Relaxed structures from a DFT study of interstitial H near the interface of Si4O5N2 on Si(001)

They can include metastable forms and reference structures, such as a clean host or a free molecule. Learned potentials proposed many of the starting structures, and made any amorphous part.

A periodic cell (H13N44O108Si308, charge +1), relaxed in HSE06:
473
Lattice="11.5491 11.5491 0 -11.5491 11.5491 0 -0.5436 -0.5228 28.8671" pbc="T T T"
O -0.681 18.841 0.134
O -0.632 7.283 0.157
O -11.156 11.346 0.323
O -8.249 11.316 0.345
O 3.306 11.317 0.344
O 0.397 11.353 0.326
Si -1.244 11.406 0.52
Si 10.303 11.426 0.512
Si -2.249 3.834 0.572
O 5.168 6.035 0.615
Si -6.608 11.247 0.635
Si 4.944 11.249 0.645
Si -2.252 15.366 0.563
O 5.136 17.575 0.609
Si 2.191 3.568 0.666
Si -6.979 7.537 0.669
Si 4.575 7.538 0.688
Si 2.197 15.109 0.696
Si -6.375 14.84 0.838
Si 5.168 14.839 0.832
Si -2.073 7.446 0.997
Si 2.274 7.584 1.041
Si -2.09 19 1.039
Si 1.849 11.349 1.139
Si -9.704 11.353 1.139
Si 2.274 19.133 1.053
O -5.998 8.073 1.849
Si -1.976 13.326 1.822
Si 9.566 13.34 1.827
O 5.563 8.076 1.864
Si 1.796 5.524 2.045
Si -1.991 9.57 1.976
Si 9.548 9.592 1.981
Si -6.067 13.008 2.138
Si 5.483 13.012 2.142
Si -6.082 16.786 2.058
Si 5.462 16.786 2.05
Si 1.802 17.072 2.06
Si -2.167 5.515 2.226
Si -9.707 13.38 2.243
Si -2.165 17.045 2.229
Si -6.015 9.662 2.299
Si 5.531 9.665 2.313
Si 1.852 13.369 2.259
Si 1.818 9.422 2.397
Si 1.816 20.976 2.401
Si -3.967 13.273 3.265
Si 7.583 13.27 3.269
Si -0.19 1.859 3.422
Si -4.156 5.599 3.42
Si -0.149 5.558 3.438
Si -3.931 9.647 3.397
Si 7.613 9.652 3.41
Si -0.187 13.409 3.425
Si -4.156 17.145 3.428
Si -0.145 17.105 3.445
Si 3.647 5.56 3.524
Si -0.209 9.451 3.529
Si 3.656 17.111 3.532
Si -0.211 21.001 3.531
Si -7.849 13.272 3.641
Si 3.708 13.269 3.653
Si -7.857 9.565 3.753
Si 3.686 9.564 3.758
Si -4.049 7.605 4.71
Si 7.503 7.605 4.715
Si -4.049 15.193 4.745
Si 7.499 15.197 4.741
Si -0.193 7.494 4.824
Si -0.186 11.446 4.792
Si 11.362 11.449 4.792
Si -3.964 11.482 4.819
Si 7.583 11.488 4.829
Si -0.196 19.045 4.827
Si -0.171 3.702 4.869
Si 3.698 7.512 4.888
Si -7.848 15.232 4.926
Si -0.172 15.249 4.874
Si 3.703 15.232 4.932
Si 3.701 19.064 4.89
Si -7.906 11.448 5.061
Si 3.645 11.445 5.07
Si -2.143 7.529 6.142
Si -2.143 19.079 6.148
Si -2.135 3.699 6.169
Si 1.747 3.682 6.243
Si 1.735 7.531 6.196
Si -5.904 7.555 6.193
Si 5.642 7.553 6.192
Si -5.888 11.427 6.224
Si -2.073 11.442 6.196
Si 5.661 11.424 6.233
Si 9.477 11.445 6.2
Si -5.904 15.22 6.223
Si -2.135 15.246 6.174
Si 1.748 15.231 6.246
Si 5.649 15.22 6.225
Si 1.736 19.081 6.196
Si -9.881 11.434 6.259
Si 1.666 11.435 6.262
Si -2.129 5.628 7.545
Si -2.104 9.477 7.512
Si 1.71 9.474 7.54
Si 9.445 9.479 7.515
Si -2.129 17.176 7.549
Si 1.71 21.024 7.539
Si 1.723 1.779 7.617
Si -5.898 5.626 7.559
Si 1.746 5.626 7.584
Si -5.927 9.483 7.555
Si 5.622 9.479 7.558
Si -5.922 13.314 7.598
Si -2.095 13.338 7.578
Si 1.723 13.329 7.62
Si 5.628 13.316 7.601
Si 9.454 13.342 7.577
Si -5.899 17.174 7.558
Si 1.746 17.177 7.585
Si -0.194 5.632 8.928
Si 3.699 5.633 8.918
Si -7.897 9.497 8.87
Si -4.008 9.491 8.912
Si -0.191 9.486 8.904
Si 3.651 9.496 8.871
Si 7.541 9.489 8.914
Si -7.869 13.301 8.921
Si -4.013 13.307 8.947
Si 3.68 13.302 8.924
Si 7.538 13.308 8.948
Si -0.193 17.181 8.93
Si 3.7 17.182 8.919
Si -0.19 21.036 8.905
Si -0.185 1.78 8.961
Si -4.013 5.631 8.952
Si -0.186 13.329 8.963
Si -4.014 17.179 8.953
Si -0.174 -0.16 10.313
Si -4.025 3.683 10.276
Si -0.172 3.698 10.294
Si -7.887 7.599 10.252
Si -4.016 7.584 10.28
Si -0.173 7.589 10.271
Si 3.661 7.598 10.253
Si 7.533 7.582 10.282
Si -7.888 11.381 10.284
Si -4.023 11.389 10.322
Si -0.174 11.388 10.313
Si 3.661 11.381 10.285
Si 7.526 11.389 10.323
Si -7.862 15.226 10.26
Si -4.025 15.23 10.276
Si -0.173 15.246 10.296
Si 3.686 15.227 10.261
Si -0.173 19.138 10.272
Si -2.109 3.647 11.614
Si 1.773 3.661 11.632
Si -2.085 7.611 11.626
Si -5.965 7.664 11.605
Si 5.584 7.663 11.606
Si -5.949 15.233 11.625
Si -2.11 15.195 11.615
Si 1.773 15.209 11.633
Si 5.6 15.234 11.625
Si 1.748 19.112 11.65
Si -2.085 19.159 11.627
Si 1.748 7.562 11.651
Si -9.785 11.38 11.684
Si -5.982 11.39 11.661
Si -2.091 11.396 11.683
Si 1.764 11.379 11.684
Si 5.567 11.39 11.661
Si 9.458 11.396 11.683
Si -2.063 5.617 12.835
Si -6.009 5.697 12.837
Si 5.54 5.695 12.837
Si -2.065 17.166 12.836
Si 1.758 5.59 12.957
Si -5.983 13.309 13.013
Si 5.566 13.31 13.013
Si 1.759 17.14 12.956
Si -2.103 1.765 13.051
Si 1.749 1.758 13.053
Si -9.746 9.464 13.076
Si -5.932 9.526 13.109
Si -2.1 9.496 13.074
Si 1.803 9.463 13.076
Si 5.617 9.525 13.108
Si 9.449 9.496 13.073
Si -2.103 13.313 13.052
Si 1.748 13.306 13.055
Si -4.031 5.778 14.026
Si -4.032 17.325 14.028
Si -0.21 5.443 14.241
Si -0.21 16.991 14.24
Si 3.698 5.673 14.297
Si 3.698 17.224 14.297
Si -0.181 1.714 14.433
Si -0.151 9.422 14.396
Si -4.067 13.277 14.375
Si -0.182 13.261 14.434
Si 7.483 13.278 14.374
Si -7.874 13.364 14.429
Si 3.675 13.364 14.429
Si -0.151 20.971 14.394
Si -7.836 9.461 14.521
Si 3.713 9.46 14.521
Si -3.993 9.628 14.511
Si 7.556 9.627 14.511
Si -4.22 3.866 15.273
Si -4.221 15.413 15.274
Si -0.122 7.364 15.524
Si -0.121 18.913 15.522
Si -4.017 7.544 15.574
Si 7.53 7.544 15.577
Si 3.607 3.812 15.735
Si 3.607 15.361 15.733
Si -0.267 3.62 15.825
Si -11.733 11.319 15.799
Si -0.186 11.318 15.803
Si -7.816 11.453 15.808
Si 3.734 11.451 15.809
Si -0.267 15.168 15.824
Si -7.807 7.47 15.86
Si 3.74 7.469 15.859
Si -3.931 11.54 16.053
Si 7.618 11.54 16.051
Si -2.486 3.864 16.739
Si -2.487 15.41 16.739
Si -2.065 7.078 16.764
Si -5.929 15.994 16.785
Si 5.619 15.997 16.78
Si -2.064 18.626 16.761
Si -5.763 6.797 16.935
Si 5.783 6.795 16.936
Si 1.694 6.874 16.914
Si 1.694 18.425 16.913
Si -9.804 11.742 17.012
Si 1.747 11.742 17.012
H -9.824 13.241 17.008
H 1.727 13.242 17.006
Si 1.7 4.373 17.053
Si 1.701 15.922 17.05
Si -5.977 11.516 17.308
Si 5.574 11.513 17.308
N -2.261 5.428 17.41
N -2.266 16.976 17.41
Si -1.872 11.514 17.469
Si 9.679 11.515 17.463
O -3.257 2.757 17.759
O -3.255 14.306 17.763
O 1.397 7.832 18.222
O -6.196 10.122 18.206
O 5.358 10.121 18.21
O 1.389 19.381 18.222
O -5.512 15.499 18.33
O 6.033 15.499 18.325
N -1.793 7.638 18.401
O -2.083 10.235 18.446
O 9.476 10.233 18.439
N -5.907 12.898 18.426
N 5.643 12.897 18.423
N -1.79 19.184 18.401
O -1.311 1.112 18.53
O 1.978 3.715 18.541
O -5.257 6.98 18.491
O 6.284 6.978 18.497
O -1.311 12.661 18.536
O 1.978 15.264 18.539
Si -4.653 14.148 18.595
Si 6.894 14.151 18.591
Si -1.857 6.015 18.943
Si -1.856 17.563 18.939
Si -9.707 11.504 19.348
Si 1.845 11.501 19.347
Si -2.168 8.942 19.409
Si -2.158 20.492 19.404
O -0.428 5.458 19.462
Si -7.126 9.95 19.548
O -0.431 16.998 19.459
O -8.133 8.675 19.564
O 3.421 8.673 19.572
Si 4.426 9.948 19.551
N -7.994 11.454 19.609
N 3.558 11.451 19.611
Si 1.814 8.373 19.677
Si 1.812 19.925 19.675
Si -7.015 12.877 19.787
Si 4.537 12.875 19.785
N 1.042 1.493 19.939
Si -4.414 7.073 19.874
N 1.045 13.04 19.939
Si -4.411 18.628 19.869
Si -0.681 1.319 20.029
Si 1.916 3.046 20.019
N -3.752 8.675 20.011
N 7.804 8.678 20.003
N -10.359 9.992 20.041
N 1.191 9.991 20.035
Si -0.678 12.864 20.033
Si 1.921 14.591 20.015
N -3.069 5.938 20.124
O -4.148 13.864 20.098
O 7.398 13.871 20.094
N -3.068 17.491 20.127
N -8.076 14.076 20.569
N 3.479 14.075 20.566
O 1.354 7.109 20.674
O -1.173 9.029 20.741
O 1.352 18.655 20.671
O -1.172 20.579 20.742
Si 0.438 5.713 20.812
O -6.142 9.716 20.806
O 5.415 9.713 20.809
O -3.997 11.249 20.828
O 7.558 11.256 20.817
Si 0.446 17.255 20.801
O -1.404 2.486 20.898
H -5.414 6.85 20.922
H 6.155 6.862 20.935
O -0.927 11.538 20.912
O 10.619 11.541 20.907
O -1.398 14.031 20.91
O 1.316 4.304 20.961
O 1.322 15.85 20.959
Si -4.541 9.745 21.07
Si 7.017 9.754 21.055
Si -0.092 10.186 21.165
Si -4.51 12.739 21.229
Si 7.042 12.747 21.225
Si -0.094 21.74 21.168
N -6.189 12.72 21.337
N 5.364 12.715 21.335
Si -2.541 5.656 21.727
Si -2.535 17.19 21.718
N -0.806 5.888 22.028
N -0.802 17.422 22.021
H -8.652 12.067 22.085
H 2.899 12.072 22.084
Si -7.679 13.161 22.066
Si 3.876 13.162 22.065
O -2.912 4.161 22.213
O -2.905 15.705 22.226
Si -2.299 2.674 22.258
Si -2.298 14.211 22.266
O 7.984 13.218 22.449
O -3.569 13.216 22.454
O -3.474 6.685 22.563
O -4.256 9.26 22.601
O 7.326 9.263 22.588
O -3.454 18.206 22.602
O -11.008 10.357 22.667
O 0.555 10.35 22.657
Si -4.344 7.811 23.316
Si 7.224 7.82 23.295
O -5.932 7.426 23.377
O 5.643 7.442 23.381
O -1.39 2.444 23.566
O -7.605 13.587 23.642
O 3.955 13.589 23.64
O -1.401 13.995 23.587
H 1.25 4.748 23.72
Si -0.602 6.173 23.716
H 1.275 16.313 23.709
Si -0.583 17.726 23.696
O -0.76 19.312 24.027
O -0.758 7.753 24.083
Si 1.012 10.878 24.144
Si -10.549 10.89 24.153
H -4.483 4.384 24.348
N 0.844 5.464 24.307
N 0.853 17.014 24.302
O -8.344 8.065 24.363
O 3.238 8.101 24.352
O -9.046 11.484 24.373
O 2.508 11.492 24.365
H -4.469 15.874 24.371
O -1.917 5.548 24.452
O -1.883 17.108 24.487
O 0.037 0.545 24.613
O 0.043 12.083 24.597
Si -6.851 7.51 24.703
Si 4.71 7.52 24.699
Si -1.066 1.67 24.939
N -3.74 7.754 24.92
Si -7.971 12.588 24.911
Si 3.58 12.593 24.909
Si -1.059 13.196 24.943
N -3.715 19.306 24.915
N 0.884 9.483 25.125
N 0.858 21.033 25.132
N -4.445 4.959 25.177
N -4.438 16.488 25.174
Si -3.204 17.661 25.221
Si -3.175 6.099 25.313
Si -0.671 20.316 25.299
O -6.95 6.031 25.397
O 4.612 6.027 25.363
Si -0.64 8.756 25.355
O 9.762 9.921 25.42
O -6.644 11.817 25.427
O 4.898 11.809 25.434
O -1.762 9.907 25.465
Si -9.373 8.498 25.555
Si 2.194 8.495 25.552
O -2.327 12.464 25.631
O 9.209 12.476 25.612
N -6.189 8.628 25.83
N 5.389 8.602 25.855
O -0.534 2.771 25.981
Si 1.336 5.542 25.957
Si -4.506 8.836 26.039
Si 7.061 8.849 26.031
N -4.283 10.558 26.04
N 7.266 10.559 26.043
O -0.509 14.298 25.989
Si 1.343 17.091 25.951
O -8.513 13.504 26.13
O 3.037 13.515 26.124
Si -5.812 5.15 26.182
O 1.815 7.064 26.21
Si -5.835 16.683 26.163
O 1.737 18.633 26.228
Si -2.652 11.009 26.269
Si 8.898 11.028 26.253
O 2.471 4.468 26.383
O 2.461 16.018 26.398
O -0.645 7.911 26.726
O -8.611 9.363 26.669
O 2.96 9.355 26.674
Si -5.633 11.465 26.662
Si 5.912 11.471 26.669
O -0.804 19.427 26.65
N -6.459 15.224 26.799
N 5.093 15.231 26.808
N -2.678 6.176 26.934
N -2.713 17.586 26.948
N -0.005 5.249 27.002
Si -8.161 14.837 27.015
Si 3.403 14.842 27.016
N -0.008 16.78 26.996
Si -7.112 9.101 27.185
Si 4.449 9.095 27.201
H -2.792 16.585 27.17
Si -0.406 3.611 27.348
O -5.085 12.849 27.312
O 6.462 12.849 27.314
O -5.248 6.03 27.434
Si -1.089 6.511 27.422
Si -0.393 15.133 27.354
O -5.255 17.577 27.41
Si -1.045 18.051 27.429
O 7.554 8.354 27.51
O -4.11 8.384 27.553
O 9.233 11.001 27.841
Si -3.917 6.804 27.945
N -6.467 10.539 27.888
N 5.1 10.53 27.899
O -2.329 11.008 27.86
Si -5.494 14.296 27.943
Si 6.061 14.304 27.945
Si -3.989 18.364 28.007
O 0.706 2.847 28.223
O -7.192 7.893 28.237
O -1.741 15.194 28.225
O -1.686 3.581 28.297
O 4.399 7.887 28.254
O 0.649 14.376 28.295
O -4.136 3.425 28.515
H 1.226 7.291 28.544
O -4.135 15 28.484
H 1.185 18.827 28.567
N -8.369 14.549 28.73
N 3.165 14.542 28.726

A periodic cell (H13N44O108Si308, net moment 1 μB), relaxed in HSE06:
473
Lattice="11.5491 11.5491 0 -11.5491 11.5491 0 -0.5436 -0.5228 28.8671" pbc="T T T"
O -0.64 18.891 0.05
O -0.637 7.281 0.156
O 3.295 11.318 0.347
O -11.134 11.368 0.313
O 0.385 11.363 0.331
O -8.239 11.319 0.353
Si -1.256 11.429 0.524
Si 10.327 11.448 0.506
Si -2.27 15.383 0.533
H -3.49 18.553 0.458
Si -2.253 3.84 0.576
O 5.177 6.038 0.597
Si 4.935 11.238 0.635
Si -6.598 11.252 0.638
O 5.149 17.581 0.621
Si 2.191 3.566 0.66
Si -6.971 7.543 0.685
Si 4.562 7.53 0.687
Si 2.198 15.119 0.678
Si -6.368 14.849 0.805
Si 5.179 14.838 0.833
Si -2.075 7.452 0.998
Si 2.265 7.578 1.04
Si -9.693 11.357 1.146
Si 1.839 11.355 1.141
Si 2.284 19.135 1.074
Si -1.282 19.069 1.526
Si 9.576 13.349 1.828
Si -1.993 13.354 1.829
O -5.977 8.081 1.855
O 5.521 8.067 1.886
Si 1.797 5.52 2.046
Si -1.991 9.58 1.976
Si 9.581 9.668 2.003
Si -6.063 16.79 2.036
Si -6.059 13.025 2.126
Si 5.484 13.005 2.136
Si 5.468 16.785 2.057
Si 1.804 17.068 2.069
Si -2.17 5.523 2.229
Si -9.699 13.385 2.247
Si 1.845 13.38 2.25
Si -2.128 17.044 2.213
Si -6.007 9.669 2.305
Si 5.527 9.662 2.306
Si 1.817 9.423 2.394
Si 1.813 20.983 2.413
Si -3.966 13.278 3.269
Si 7.587 13.268 3.265
Si -0.18 1.868 3.43
Si -4.154 5.603 3.428
Si -0.148 5.561 3.438
Si -3.925 9.654 3.404
Si 7.618 9.65 3.393
Si -0.19 13.416 3.424
Si -4.128 17.167 3.397
Si 3.663 5.564 3.51
Si -0.208 9.455 3.53
Si -0.137 17.082 3.466
Si 3.659 17.108 3.536
Si -7.836 13.282 3.636
Si 3.706 13.274 3.643
Si -0.199 21.051 3.568
Si -7.853 9.574 3.756
Si 3.686 9.574 3.758
Si -4.046 7.61 4.715
Si 7.516 7.611 4.707
Si -4.03 15.213 4.728
Si 7.506 15.196 4.742
Si -0.19 7.498 4.822
Si -3.959 11.491 4.825
Si -0.181 11.453 4.789
Si 7.593 11.483 4.821
Si 11.393 11.483 4.835
Si -0.191 19.051 4.818
Si -0.164 3.71 4.872
Si 3.705 7.516 4.879
Si -7.835 15.242 4.922
Si -0.144 15.232 4.901
Si 3.712 15.23 4.935
Si 3.702 19.069 4.89
Si -7.893 11.46 5.062
Si 3.647 11.454 5.068
Si -2.138 7.533 6.144
Si -2.13 19.085 6.147
Si -2.128 3.701 6.171
Si 1.76 3.69 6.242
Si 1.742 7.535 6.192
Si -5.903 7.56 6.194
Si 5.651 7.559 6.182
Si -5.88 11.433 6.229
Si -2.066 11.448 6.197
Si 5.669 11.429 6.227
Si 9.484 11.454 6.204
Si -5.885 15.231 6.213
Si -2.123 15.248 6.172
Si 5.658 15.22 6.226
Si 1.736 19.088 6.197
Si 1.671 11.441 6.262
Si -9.854 11.457 6.284
Si 1.769 15.221 6.266
Si -2.124 5.631 7.546
Si -2.099 9.482 7.512
Si 1.716 9.477 7.537
Si 9.451 9.485 7.513
Si -2.122 17.179 7.545
Si 1.72 21.031 7.542
Si 1.742 1.799 7.633
Si -5.894 5.629 7.558
Si 1.754 5.632 7.584
Si -5.924 9.487 7.558
Si 5.628 9.483 7.552
Si -5.91 13.326 7.594
Si -2.09 13.344 7.579
Si 1.737 13.324 7.634
Si 5.635 13.316 7.603
Si 9.457 13.347 7.583
Si -5.891 17.181 7.553
Si 1.754 17.18 7.586
Si -0.188 5.635 8.927
Si 3.708 5.638 8.916
Si -7.891 9.501 8.875
Si -4.003 9.494 8.912
Si -0.185 9.489 8.903
Si 3.658 9.499 8.868
Si 7.546 9.494 8.911
Si -7.851 13.315 8.93
Si -4.006 13.31 8.949
Si 3.692 13.298 8.932
Si -4.007 17.183 8.95
Si -0.188 17.184 8.928
Si 3.706 17.185 8.921
Si -0.184 21.041 8.904
Si -0.178 1.786 8.963
Si -4.009 5.634 8.953
Si -0.18 13.331 8.965
Si 7.542 13.312 8.953
Si -0.168 -0.156 10.312
Si -4.022 3.687 10.279
Si -0.169 3.702 10.296
Si -7.881 7.601 10.255
Si -4.012 7.587 10.281
Si -0.169 7.592 10.271
Si 3.667 7.601 10.252
Si 7.538 7.586 10.28
Si -7.881 11.388 10.285
Si -4.019 11.392 10.323
Si -0.17 11.39 10.313
Si 3.67 11.378 10.289
Si 7.531 11.391 10.324
Si -7.852 15.236 10.266
Si -4.02 15.235 10.276
Si -0.168 15.249 10.296
Si 3.692 15.228 10.263
Si -0.168 19.142 10.27
Si -2.106 3.65 11.616
Si 1.778 3.664 11.633
Si -2.081 7.613 11.626
Si 1.752 7.564 11.649
Si -5.96 7.666 11.608
Si 5.589 7.666 11.606
Si -5.94 15.239 11.629
Si -2.105 15.198 11.615
Si 1.778 15.211 11.634
Si 5.604 15.237 11.628
Si 1.752 19.114 11.65
Si -2.08 19.162 11.625
Si -9.779 11.384 11.684
Si -5.978 11.392 11.663
Si -2.087 11.397 11.683
Si 1.769 11.38 11.685
Si 5.573 11.389 11.665
Si 9.463 11.398 11.682
Si -2.061 5.62 12.836
Si -6.007 5.699 12.84
Si 5.545 5.7 12.84
Si -2.06 17.169 12.835
Si 1.761 5.593 12.957
Si -5.98 13.312 13.014
Si 5.569 13.311 13.014
Si 1.761 17.142 12.956
Si -2.101 1.766 13.052
Si 1.751 1.761 13.054
Si -9.743 9.466 13.075
Si -5.929 9.527 13.111
Si -2.097 9.498 13.075
Si 1.805 9.464 13.077
Si 5.622 9.525 13.111
Si 9.453 9.498 13.073
Si -2.1 13.315 13.052
Si 1.752 13.307 13.055
Si -4.028 5.778 14.027
Si -4.027 17.328 14.028
Si -0.207 5.444 14.242
Si -0.207 16.992 14.241
Si 3.701 5.674 14.297
Si 3.7 17.225 14.298
Si -0.179 1.714 14.434
Si -0.149 9.422 14.397
Si -4.064 13.277 14.375
Si -0.179 13.262 14.434
Si 7.485 13.277 14.376
Si -7.872 13.365 14.429
Si 3.678 13.363 14.431
Si -0.148 20.971 14.394
Si -7.834 9.461 14.522
Si 3.716 9.46 14.521
Si -3.99 9.629 14.512
Si 7.56 9.628 14.512
Si -4.219 3.865 15.273
Si -4.22 15.414 15.272
Si -0.121 7.364 15.526
Si -0.121 18.913 15.523
Si -4.016 7.545 15.575
Si 7.534 7.545 15.576
Si 3.607 3.812 15.735
Si 3.607 15.362 15.734
Si -0.267 3.62 15.825
Si -11.735 11.319 15.801
Si -0.186 11.318 15.804
Si -7.819 11.453 15.809
Si 3.735 11.45 15.81
Si -0.266 15.168 15.825
Si -7.808 7.471 15.862
Si 3.743 7.469 15.859
Si -3.933 11.541 16.054
Si 7.617 11.54 16.054
Si -2.487 3.862 16.74
Si -2.487 15.409 16.739
Si -2.065 7.077 16.766
Si -5.929 15.995 16.782
Si 5.62 15.996 16.781
Si -2.063 18.625 16.763
Si -5.763 6.797 16.935
Si 5.786 6.796 16.935
Si 1.697 6.872 16.913
Si 1.694 18.424 16.916
Si -9.806 11.74 17.014
Si 1.747 11.744 17.012
H -9.825 13.239 17.01
H 1.728 13.243 17.002
Si 1.701 4.371 17.054
Si 1.701 15.921 17.053
Si -5.981 11.514 17.308
Si 5.572 11.511 17.313
N -2.263 5.427 17.41
N -2.264 16.975 17.406
Si -1.874 11.512 17.47
Si 9.675 11.511 17.466
O -3.259 2.757 17.759
O -3.259 14.305 17.76
O 1.401 7.83 18.221
O -6.2 10.12 18.204
O 5.356 10.119 18.215
O 1.387 19.382 18.222
O -5.515 15.498 18.326
O 6.033 15.499 18.325
N -1.797 7.635 18.402
O -2.088 10.232 18.443
O 9.468 10.228 18.438
N -5.913 12.898 18.423
N 5.639 12.897 18.423
N -1.794 19.181 18.4
O -1.316 1.11 18.53
O 1.975 3.712 18.541
O -5.258 6.979 18.49
O 6.289 6.978 18.491
O -1.313 12.659 18.535
O 1.981 15.259 18.538
Si -4.658 14.146 18.593
Si 6.892 14.148 18.592
Si -1.862 6.013 18.945
Si -1.861 17.559 18.94
Si 1.843 11.501 19.347
Si -2.171 8.94 19.409
Si -9.712 11.5 19.351
Si -2.168 20.487 19.406
O -0.433 5.455 19.46
Si -7.131 9.947 19.548
O -0.431 16.997 19.453
O -8.138 8.672 19.564
O 3.421 8.671 19.577
Si 4.428 9.946 19.56
N 3.556 11.449 19.612
N -7.998 11.451 19.607
Si 1.814 8.372 19.677
Si 1.806 19.921 19.679
Si -7.021 12.875 19.787
Si 4.533 12.873 19.788
N 1.036 1.49 19.939
Si -4.417 7.071 19.875
N 1.041 13.039 19.938
Si -4.416 18.621 19.874
Si -0.687 1.314 20.031
Si 1.91 3.043 20.02
N -3.755 8.672 20.012
N 7.797 8.672 20.007
N -10.364 9.989 20.043
N 1.187 9.989 20.026
Si -0.683 12.864 20.035
Si 1.918 14.59 20.018
N -3.075 5.933 20.123
O -4.154 13.858 20.094
O 7.396 13.865 20.094
N -3.074 17.481 20.119
N -8.082 14.071 20.57
N 3.475 14.072 20.569
O 1.349 7.107 20.671
O -1.175 9.027 20.738
O 1.346 18.651 20.67
O -1.176 20.574 20.737
Si 0.432 5.712 20.812
O -6.146 9.712 20.804
O 5.417 9.712 20.817
O -4.002 11.246 20.829
O 7.555 11.251 20.816
Si 0.434 17.252 20.805
O -1.407 2.48 20.903
H -5.421 6.848 20.919
H 6.137 6.847 20.924
O -0.929 11.535 20.91
O 10.611 11.534 20.902
O -1.409 14.03 20.905
O 1.31 4.302 20.96
O 1.319 15.85 20.956
Si -4.546 9.742 21.072
Si 7.02 9.746 21.073
Si -0.092 10.183 21.161
Si -4.516 12.737 21.229
Si 7.039 12.739 21.225
Si -0.102 21.734 21.17
N -6.195 12.716 21.335
N 5.361 12.714 21.334
Si -2.549 5.651 21.729
Si -2.545 17.197 21.722
N -0.814 5.889 22.024
N -0.811 17.411 22.019
H -8.656 12.055 22.077
H 2.898 12.065 22.083
Si -7.686 13.152 22.068
Si 3.874 13.157 22.069
O -2.913 4.154 22.214
O -2.922 15.707 22.219
Si -2.302 2.665 22.265
Si -2.307 14.218 22.264
O 7.977 13.213 22.45
O -3.577 13.216 22.45
O -3.487 6.68 22.559
O -4.262 9.253 22.601
O 7.342 9.271 22.602
O 0.565 10.338 22.646
O -3.458 18.238 22.566
O -11.019 10.357 22.665
O 5.636 7.478 23.346
Si -4.355 7.804 23.318
Si 7.23 7.823 23.32
O -5.944 7.425 23.378
O -1.399 2.427 23.574
O -7.62 13.575 23.642
O 3.955 13.581 23.643
O -1.409 13.991 23.577
H 1.255 4.762 23.703
Si -0.612 6.17 23.715
H 1.353 16.448 23.685
Si -0.61 17.731 23.703
O -0.792 19.331 23.969
O -0.773 7.75 24.082
Si 1.007 10.872 24.138
Si -10.56 10.87 24.16
H -4.439 15.888 24.23
N 0.831 5.458 24.299
O 3.216 8.113 24.323
N 0.834 17.041 24.316
H -4.482 4.368 24.357
O -1.927 5.544 24.446
O -8.353 8.056 24.371
O -9.056 11.465 24.361
O 2.5 11.491 24.367
O -1.901 17.115 24.49
O 0.03 0.53 24.625
O 0.022 12.067 24.568
Si -6.862 7.504 24.709
Si 4.687 7.508 24.655
Si -1.084 1.645 24.949
N -3.75 7.747 24.92
Si -7.991 12.572 24.911
Si 3.58 12.584 24.914
Si -1.067 13.188 24.931
N -3.742 19.274 24.936
N 0.871 9.478 25.117
N -4.472 16.46 25.06
N 0.85 21.007 25.122
N -4.447 4.949 25.181
O 4.546 5.97 25.207
Si -3.182 6.094 25.314
Si -3.216 17.602 25.304
Si -0.688 20.289 25.276
O -6.949 6.022 25.395
Si -0.649 8.752 25.355
O 9.76 9.906 25.419
O -6.659 11.811 25.428
O 4.901 11.796 25.427
Si 2.186 8.491 25.537
O -1.775 9.897 25.474
Si -9.385 8.479 25.57
O 9.185 12.447 25.606
O -2.338 12.453 25.614
N -6.197 8.621 25.836
N 5.353 8.568 25.845
Si 1.331 5.536 25.948
O -0.567 2.751 25.995
Si -4.515 8.832 26.041
N -4.292 10.553 26.037
O -0.495 14.267 25.975
Si -5.886 16.629 26.007
Si 1.313 17.091 25.975
Si 7.034 8.788 26.076
N 7.254 10.512 26.074
O -8.559 13.477 26.124
O 3.043 13.507 26.129
Si -5.816 5.142 26.185
O 1.815 7.056 26.197
Si -2.662 11.009 26.269
Si 8.885 10.994 26.255
O 1.775 18.614 26.265
O 2.452 4.448 26.368
O 2.447 16.014 26.401
O -0.763 19.372 26.593
O -0.644 7.903 26.724
O -8.618 9.367 26.669
O 2.938 9.353 26.664
Si 5.907 11.446 26.669
Si -5.638 11.465 26.659
N -6.486 15.183 26.726
N 5.09 15.224 26.807
N -2.682 6.174 26.934
N -0.011 5.243 26.993
Si -8.178 14.815 26.992
Si 3.392 14.843 27.017
N -0.054 16.765 26.978
N -2.778 17.611 26.962
Si -7.121 9.102 27.189
Si 4.428 9.079 27.187
O -5.383 17.572 27.222
Si -0.413 3.607 27.35
O -5.08 12.847 27.3
O 6.452 12.832 27.31
Si -0.407 15.121 27.334
O -5.25 6.026 27.434
Si -1.092 6.506 27.42
Si -1.175 18.007 27.354
O 7.434 8.294 27.586
O -4.111 8.381 27.553
O 9.242 10.993 27.842
Si -3.92 6.802 27.946
N -6.469 10.54 27.888
N 5.074 10.518 27.889
O -2.34 11.016 27.862
Si -5.499 14.309 27.896
Si 6.061 14.29 27.938
Si -4.078 18.235 27.878
O 0.698 2.84 28.224
O -7.194 7.901 28.25
O 0.7 14.402 28.245
O -1.711 15.06 28.248
O -1.681 3.603 28.316
O 4.36 7.899 28.267
O -4.13 3.408 28.501
H 1.211 7.286 28.546
O -4.16 15.011 28.478
H 1.21 18.825 28.585
N -8.375 14.549 28.715
N 3.179 14.545 28.733
